Relaxed structures from a DFT study of CO2 adsorbed on N/Ti-terminated TiN(100)

They can include metastable forms and reference structures, such as a clean host or a free molecule. Learned potentials proposed many of the starting structures, and made any amorphous part.

A slab (CN48O2Ti48), relaxed in rev-vdW-DF2 with the first 48 atoms held:
99
Lattice="10.7848 0 0 -4.148 9.9552 0 0 0 22.5" pbc="T T F"
N 0.01 0 6
Ti 2.084 0.415 6
N 4.158 0.83 6
Ti 6.232 1.244 6
N 8.306 1.659 6
Ti -0.405 2.074 6
N 1.669 2.489 6
Ti 3.743 2.904 6
N 5.817 3.318 6
Ti 7.891 3.733 6
N -0.82 4.148 6
Ti 1.254 4.563 6
N 3.328 4.978 6
Ti 5.402 5.392 6
N 7.476 5.807 6
Ti -1.234 6.222 6
N 0.84 6.637 6
Ti 2.914 7.052 6
N 4.988 7.466 6
Ti 7.062 7.881 6
N -1.649 8.296 6
Ti 0.425 8.711 6
N 2.499 9.126 6
Ti 4.573 9.54 6
Ti 0.01 0 8.115
N 2.084 0.415 8.115
Ti 4.158 0.83 8.115
N 6.232 1.244 8.115
Ti 8.306 1.659 8.115
N -0.405 2.074 8.115
Ti 1.669 2.489 8.115
N 3.743 2.904 8.115
Ti 5.817 3.318 8.115
N 7.891 3.733 8.115
Ti -0.82 4.148 8.115
N 1.254 4.563 8.115
Ti 3.328 4.978 8.115
N 5.402 5.392 8.115
Ti 7.476 5.807 8.115
N -1.234 6.222 8.115
Ti 0.84 6.637 8.115
N 2.914 7.052 8.115
Ti 4.988 7.466 8.115
N 7.062 7.881 8.115
Ti -1.649 8.296 8.115
N 0.425 8.711 8.115
Ti 2.499 9.126 8.115
N 4.573 9.54 8.115
N 0.013 0.004 10.234
Ti 2.11 0.419 10.229
Ti 6.212 1.243 10.232
N 8.306 1.661 10.236
Ti -0.401 2.079 10.209
N 1.669 2.491 10.242
Ti 3.744 2.897 10.221
N 5.816 3.321 10.24
Ti 7.891 3.733 10.207
N -0.819 4.146 10.24
Ti 1.253 4.57 10.221
N 3.328 4.976 10.242
Ti 5.399 5.388 10.209
N 7.476 5.805 10.236
Ti -1.214 6.224 10.232
Ti 2.888 7.048 10.229
N 4.984 7.462 10.234
Ti 7.064 7.882 10.217
N -1.652 8.297 10.228
Ti 0.425 8.711 10.201
N 2.501 9.125 10.228
Ti 4.57 9.54 10.217
N 4.158 0.83 10.286
N 0.84 6.637 10.286
Ti 10.773 0.017 12.226
Ti 8.315 1.682 12.225
Ti 1.649 2.498 12.236
Ti 5.832 3.328 12.236
Ti -0.834 4.139 12.236
Ti 3.349 4.969 12.236
Ti 7.467 5.784 12.225
Ti 5.009 7.449 12.226
Ti -1.785 8.267 12.211
Ti 2.635 9.155 12.211
N 0.425 8.711 12.342
N 2.074 0.405 12.364
Ti 4.139 0.945 12.361
N 6.248 1.241 12.37
N -0.405 2.076 12.379
N 3.743 2.913 12.411
N 7.891 3.733 12.379
N 1.254 4.554 12.411
N 5.403 5.391 12.379
N -1.251 6.225 12.37
Ti 0.857 6.522 12.361
N 2.923 7.062 12.364
N 7.046 7.876 12.388
N 4.588 9.546 12.388
C 0.424 8.712 13.752
O 0.648 7.577 14.302
O 0.199 9.848 14.301

A slab (CN48O2Ti48), relaxed in rev-vdW-DF2 with the first 48 atoms held:
99
Lattice="10.7848 0 0 -4.148 9.9552 0 0 0 22.5" pbc="T T F"
N 0.01 0 6
Ti 2.084 0.415 6
N 4.158 0.83 6
Ti 6.232 1.244 6
N 8.306 1.659 6
Ti -0.405 2.074 6
N 1.669 2.489 6
Ti 3.743 2.904 6
N 5.817 3.318 6
Ti 7.891 3.733 6
N -0.82 4.148 6
Ti 1.254 4.563 6
N 3.328 4.978 6
Ti 5.402 5.392 6
N 7.476 5.807 6
Ti -1.234 6.222 6
N 0.84 6.637 6
Ti 2.914 7.052 6
N 4.988 7.466 6
Ti 7.062 7.881 6
N -1.649 8.296 6
Ti 0.425 8.711 6
N 2.499 9.126 6
Ti 4.573 9.54 6
Ti 0.01 0 8.115
N 2.084 0.415 8.115
Ti 4.158 0.83 8.115
N 6.232 1.244 8.115
Ti 8.306 1.659 8.115
N -0.405 2.074 8.115
Ti 1.669 2.489 8.115
N 3.743 2.904 8.115
Ti 5.817 3.318 8.115
N 7.891 3.733 8.115
Ti -0.82 4.148 8.115
N 1.254 4.563 8.115
Ti 3.328 4.978 8.115
N 5.402 5.392 8.115
Ti 7.476 5.807 8.115
N -1.234 6.222 8.115
Ti 0.84 6.637 8.115
N 2.914 7.052 8.115
Ti 4.988 7.466 8.115
N 7.062 7.881 8.115
Ti -1.649 8.296 8.115
N 0.425 8.711 8.115
Ti 2.499 9.126 8.115
N 4.573 9.54 8.115
N 0.012 0.006 10.235
Ti 2.087 0.413 10.205
N 4.159 0.827 10.234
Ti 6.232 1.255 10.224
N 8.306 1.662 10.236
Ti -0.41 2.077 10.205
N 1.664 2.484 10.235
Ti 3.741 2.919 10.224
N 5.812 3.326 10.248
Ti 7.875 3.744 10.226
N -0.822 4.147 10.236
Ti 1.265 4.564 10.218
Ti 5.394 5.398 10.179
N 7.468 5.809 10.248
Ti -1.244 6.218 10.224
N 0.843 6.636 10.243
Ti 2.944 7.031 10.237
Ti 7.046 7.877 10.224
N -1.647 8.296 10.234
Ti 0.432 8.706 10.206
N 2.501 9.123 10.243
Ti 4.575 9.53 10.218
N 3.334 4.975 10.277
N 4.992 7.462 10.278
Ti 0.034 0.024 12.226
Ti 4.147 0.817 12.223
Ti 8.319 1.653 12.228
Ti 1.657 2.457 12.226
Ti 5.831 3.226 12.243
Ti -0.809 4.138 12.228
Ti 7.567 5.83 12.243
Ti 0.822 6.653 12.234
Ti -1.641 8.311 12.223
Ti 2.477 9.135 12.234
N 3.736 2.87 12.35
N 2.9 7.061 12.329
N 7.089 7.901 12.35
N 2.086 0.413 12.373
N 6.229 1.24 12.391
N -0.407 2.076 12.375
N 7.886 3.737 12.38
N 1.232 4.549 12.4
Ti 3.187 4.891 12.351
N -1.232 6.226 12.391
Ti 5.013 7.63 12.351
N 0.428 8.709 12.377
N 4.577 9.567 12.4
N 5.452 5.359 12.655
C 4.846 5.763 13.872
O 3.888 5.038 14.324
O 5.147 6.927 14.324

A slab (CN48O2Ti48), relaxed in rev-vdW-DF2 with the first 48 atoms held:
99
Lattice="10.7848 0 0 -4.148 9.9552 0 0 0 22.5" pbc="T T F"
N 0.01 0 6
Ti 2.084 0.415 6
N 4.158 0.83 6
Ti 6.232 1.244 6
N 8.306 1.659 6
Ti -0.405 2.074 6
N 1.669 2.489 6
Ti 3.743 2.904 6
N 5.817 3.318 6
Ti 7.891 3.733 6
N -0.82 4.148 6
Ti 1.254 4.563 6
N 3.328 4.978 6
Ti 5.402 5.392 6
N 7.476 5.807 6
Ti -1.234 6.222 6
N 0.84 6.637 6
Ti 2.914 7.052 6
N 4.988 7.466 6
Ti 7.062 7.881 6
N -1.649 8.296 6
Ti 0.425 8.711 6
N 2.499 9.126 6
Ti 4.573 9.54 6
Ti 0.01 0 8.115
N 2.084 0.415 8.115
Ti 4.158 0.83 8.115
N 6.232 1.244 8.115
Ti 8.306 1.659 8.115
N -0.405 2.074 8.115
Ti 1.669 2.489 8.115
N 3.743 2.904 8.115
Ti 5.817 3.318 8.115
N 7.891 3.733 8.115
Ti -0.82 4.148 8.115
N 1.254 4.563 8.115
Ti 3.328 4.978 8.115
N 5.402 5.392 8.115
Ti 7.476 5.807 8.115
N -1.234 6.222 8.115
Ti 0.84 6.637 8.115
N 2.914 7.052 8.115
Ti 4.988 7.466 8.115
N 7.062 7.881 8.115
Ti -1.649 8.296 8.115
N 0.425 8.711 8.115
Ti 2.499 9.126 8.115
N 4.573 9.54 8.115
N 0.01 0 10.242
Ti 2.088 0.416 10.224
N 4.157 0.829 10.239
Ti 6.226 1.249 10.233
N 8.305 1.659 10.243
Ti -0.405 2.074 10.22
N 1.671 2.489 10.243
Ti 3.749 2.9 10.233
N 5.818 3.319 10.239
Ti 7.887 3.731 10.224
N -0.82 4.148 10.242
Ti 1.256 4.562 10.22
N 3.329 4.976 10.243
Ti 5.402 5.388 10.224
N 7.477 5.808 10.242
Ti -1.233 6.221 10.22
N 0.84 6.637 10.242
Ti 2.913 7.051 10.22
N 4.987 7.466 10.242
Ti 7.061 7.882 10.22
N -1.65 8.296 10.242
Ti 0.424 8.715 10.224
N 2.498 9.127 10.243
Ti 4.571 9.542 10.22
Ti 4.15 0.817 12.248
Ti 8.311 1.659 12.236
Ti 1.664 2.489 12.235
Ti 5.825 3.33 12.248
Ti -0.82 4.149 12.236
Ti 3.326 4.982 12.236
Ti 7.478 5.81 12.235
Ti 0.838 6.637 12.236
Ti 4.989 7.466 12.236
Ti -1.651 8.293 12.235
Ti 2.501 9.121 12.235
Ti -4.138 9.954 12.236
N 2.08 0.413 12.384
N 6.236 1.242 12.39
N -0.405 2.074 12.388
N 3.739 2.906 12.39
N 7.895 3.735 12.384
N 1.254 4.563 12.388
N 5.402 5.397 12.384
N -1.234 6.222 12.387
N 2.914 7.052 12.388
N 7.061 7.881 12.387
N 0.425 8.706 12.384
N 4.573 9.54 12.388
O 4.332 1.091 14.928
C 4.983 2.067 14.9
O 5.633 3.042 14.941

A slab (CN48O2Ti48), relaxed in rev-vdW-DF2 with the first 48 atoms held:
99
Lattice="10.7848 0 0 -4.148 9.9552 0 0 0 22.5" pbc="T T F"
N 0.01 0 6
Ti 2.084 0.415 6
N 4.158 0.83 6
Ti 6.232 1.244 6
N 8.306 1.659 6
Ti -0.405 2.074 6
N 1.669 2.489 6
Ti 3.743 2.904 6
N 5.817 3.318 6
Ti 7.891 3.733 6
N -0.82 4.148 6
Ti 1.254 4.563 6
N 3.328 4.978 6
Ti 5.402 5.392 6
N 7.476 5.807 6
Ti -1.234 6.222 6
N 0.84 6.637 6
Ti 2.914 7.052 6
N 4.988 7.466 6
Ti 7.062 7.881 6
N -1.649 8.296 6
Ti 0.425 8.711 6
N 2.499 9.126 6
Ti 4.573 9.54 6
Ti 0.01 0 8.115
N 2.084 0.415 8.115
Ti 4.158 0.83 8.115
N 6.232 1.244 8.115
Ti 8.306 1.659 8.115
N -0.405 2.074 8.115
Ti 1.669 2.489 8.115
N 3.743 2.904 8.115
Ti 5.817 3.318 8.115
N 7.891 3.733 8.115
Ti -0.82 4.148 8.115
N 1.254 4.563 8.115
Ti 3.328 4.978 8.115
N 5.402 5.392 8.115
Ti 7.476 5.807 8.115
N -1.234 6.222 8.115
Ti 0.84 6.637 8.115
N 2.914 7.052 8.115
Ti 4.988 7.466 8.115
N 7.062 7.881 8.115
Ti -1.649 8.296 8.115
N 0.425 8.711 8.115
Ti 2.499 9.126 8.115
N 4.573 9.54 8.115
N 0.01 0.001 10.239
Ti 2.08 0.413 10.224
N 4.158 0.829 10.242
Ti 6.233 1.243 10.22
N 8.306 1.658 10.243
Ti -0.405 2.07 10.224
N 1.669 2.489 10.242
Ti 3.744 2.903 10.22
N 5.817 3.319 10.242
Ti 7.891 3.733 10.22
N -0.82 4.147 10.242
Ti 1.253 4.563 10.22
N 3.328 4.977 10.242
Ti 5.402 5.397 10.224
N 7.476 5.809 10.243
Ti -1.236 6.223 10.22
N 0.84 6.637 10.242
Ti 2.918 7.053 10.224
N 4.987 7.466 10.239
Ti 7.055 7.885 10.233
N -1.651 8.296 10.243
Ti 0.425 8.711 10.22
N 2.5 9.126 10.243
Ti 4.579 9.536 10.233
Ti 0.017 0.011 12.248
Ti 4.157 0.831 12.236
Ti 8.303 1.664 12.236
Ti 1.671 2.491 12.235
Ti 5.816 3.318 12.236
Ti -0.818 4.148 12.236
Ti 3.326 4.974 12.235
Ti 7.479 5.802 12.236
Ti 0.84 6.635 12.236
Ti 4.979 7.454 12.249
Ti -1.644 8.296 12.236
Ti 2.493 9.126 12.235
N 2.087 0.416 12.385
N 6.231 1.245 12.388
N -0.405 2.078 12.385
N 3.743 2.903 12.387
N 7.891 3.733 12.388
N 1.254 4.563 12.387
N 5.402 5.388 12.384
N -1.234 6.222 12.388
N 2.909 7.05 12.384
N 7.065 7.879 12.391
N 0.425 8.711 12.388
N 4.569 9.543 12.39
O 5.154 7.717 14.923
C 5.802 8.695 14.908
O 6.451 9.671 14.959
